Relaxed structures from a DFT study of the gas-phase insertion GeCl4 + SiCl2 → GeCl3SiCl3

They can include metastable forms and fragments. Learned potentials proposed many of the starting structures.

A free molecule (6 Cl, 1 Ge and 1 Si atoms, singlet), relaxed in ωB97X-D3(BJ):
8
pbc="F F F"
Cl 1.137 2.372 0.451
Si 0.513 0.843 -0.713
Cl 2.079 0.002 -1.673
Cl -0.868 1.484 -2.042
Ge -0.479 -0.787 0.666
Cl -2.144 0.029 1.705
Cl -1.156 -2.437 -0.49
Cl 0.919 -1.506 2.096
